Relaxed surfaces of Rh2BiSb (P-6m2)

Miller indices refer to the conventional cell with roughly a = 4.1 Å, c = 5.7 Å. A slab's termination, or an adsorbate's site, needn't be the most stable one. Unless it was free, the lattice is the bulk crystal's, which may come from another functional.

A (10-10) slab (3 Bi, 6 Rh and 3 Sb atoms), relaxed in RPBE with the first 4 atoms held:
12
Lattice="4.113 0 0 0 5.738 0 0 0 23.9586" pbc="T T F"
Sb 2.057 2.869 10.792
Rh 0 1.481 11.979
Rh 0 4.257 11.979
Bi 2.057 0 13.167
Sb 0 2.869 7.383
Rh 2.057 1.501 8.544
Rh 2.057 4.237 8.544
Bi 0 0 9.57
Sb 0 2.869 14.413
Rh 2.057 1.447 15.415
Rh 2.057 4.291 15.415
Bi 0 0 16.723

A (10-10) slab with O added as an adsorbate (6 Bi, 1 O, 12 Rh and 6 Sb atoms), relaxed in RPBE with the first 16 atoms held:
25
Lattice="4.113 5.738 0 -4.113 5.738 0 0 0 23.9586" pbc="T T F"
Bi 0 0 5.986
Bi 0 5.738 5.986
Rh -2.057 4.291 7.294
Rh 2.057 4.291 7.294
Rh -2.057 7.185 7.294
Rh 2.057 7.185 7.294
Sb 0 2.869 8.295
Sb 0 8.607 8.295
Bi -2.057 5.738 9.542
Bi 2.057 5.738 9.542
Rh 0 1.481 10.729
Rh 0 4.257 10.729
Rh 0 7.219 10.729
Rh 0 9.995 10.729
Sb -2.057 2.869 11.917
Sb 2.057 2.869 11.917
Bi 0 0.011 13.031
Bi 0 5.587 13.161
Rh -2.158 4.221 14.225
Rh 2.158 4.221 14.225
Rh -2.148 7.222 14.208
Rh 2.148 7.222 14.208
Sb 0 2.972 15.27
O 0 9.834 15.359
Sb 0 7.845 15.606

A (10-10) slab with O added as an adsorbate (6 Bi, 1 O, 12 Rh and 6 Sb atoms), relaxed in RPBE with the first 16 atoms held:
25
Lattice="4.113 5.738 0 -4.113 5.738 0 0 0 23.9586" pbc="T T F"
Bi 0 0 5.986
Bi 0 5.738 5.986
Rh -2.057 4.291 7.294
Rh 2.057 4.291 7.294
Rh -2.057 7.185 7.294
Rh 2.057 7.185 7.294
Sb 0 2.869 8.295
Sb 0 8.607 8.295
Bi -2.057 5.738 9.542
Bi 2.057 5.738 9.542
Rh 0 1.481 10.729
Rh 0 4.257 10.729
Rh 0 7.219 10.729
Rh 0 9.995 10.729
Sb -2.057 2.869 11.917
Sb 2.057 2.869 11.917
Bi 0.068 5.738 13.092
Bi 4.045 5.738 13.094
Rh 2.055 4.16 14.205
Rh 2.055 7.316 14.205
Rh -2.058 4.344 14.434
Rh -2.058 7.132 14.434
Sb -0.001 2.868 15.381
Sb -0.001 8.608 15.381
O -2.05 5.738 15.781

A (10-10) slab with O added as an adsorbate (6 Bi, 1 O, 12 Rh and 6 Sb atoms), relaxed in RPBE with the first 16 atoms held:
25
Lattice="4.113 5.738 0 -4.113 5.738 0 0 0 23.9586" pbc="T T F"
Bi 0 0 5.986
Bi 0 5.738 5.986
Rh -2.057 4.291 7.294
Rh 2.057 4.291 7.294
Rh -2.057 7.185 7.294
Rh 2.057 7.185 7.294
Sb 0 2.869 8.295
Sb 0 8.607 8.295
Bi -2.057 5.738 9.542
Bi 2.057 5.738 9.542
Rh 0 1.481 10.729
Rh 0 4.257 10.729
Rh 0 7.219 10.729
Rh 0 9.995 10.729
Sb -2.057 2.869 11.917
Sb 2.057 2.869 11.917
Bi 0 5.767 13.118
Bi 0 11.446 13.118
Rh -2.058 4.247 14.173
Rh 2.058 4.247 14.173
Rh -2.055 7.229 14.173
Rh 2.055 7.229 14.173
Sb 0 2.869 15.297
Sb 0 8.607 15.301
O 0 2.869 17.151

A (10-10) slab (6 Bi, 12 Rh and 6 Sb atoms), relaxed in RPBE with the first 16 atoms held:
24
Lattice="4.113 5.738 0 -4.113 5.738 0 0 0 23.9586" pbc="T T F"
Bi 0 0 5.986
Bi 0 5.738 5.986
Rh -2.057 4.291 7.294
Rh 2.057 4.291 7.294
Rh -2.057 7.185 7.294
Rh 2.057 7.185 7.294
Sb 0 2.869 8.295
Sb 0 8.607 8.295
Bi -2.057 5.738 9.542
Bi 2.057 5.738 9.542
Rh 0 1.481 10.729
Rh 0 4.257 10.729
Rh 0 7.219 10.729
Rh 0 9.995 10.729
Sb -2.057 2.869 11.917
Sb 2.057 2.869 11.917
Bi 0 0.005 13.139
Bi 0 5.742 13.144
Rh -2.059 4.238 14.156
Rh 2.059 4.238 14.156
Rh -2.056 7.243 14.164
Rh 2.056 7.243 14.164
Sb 0 2.877 15.325
Sb 0 8.615 15.328
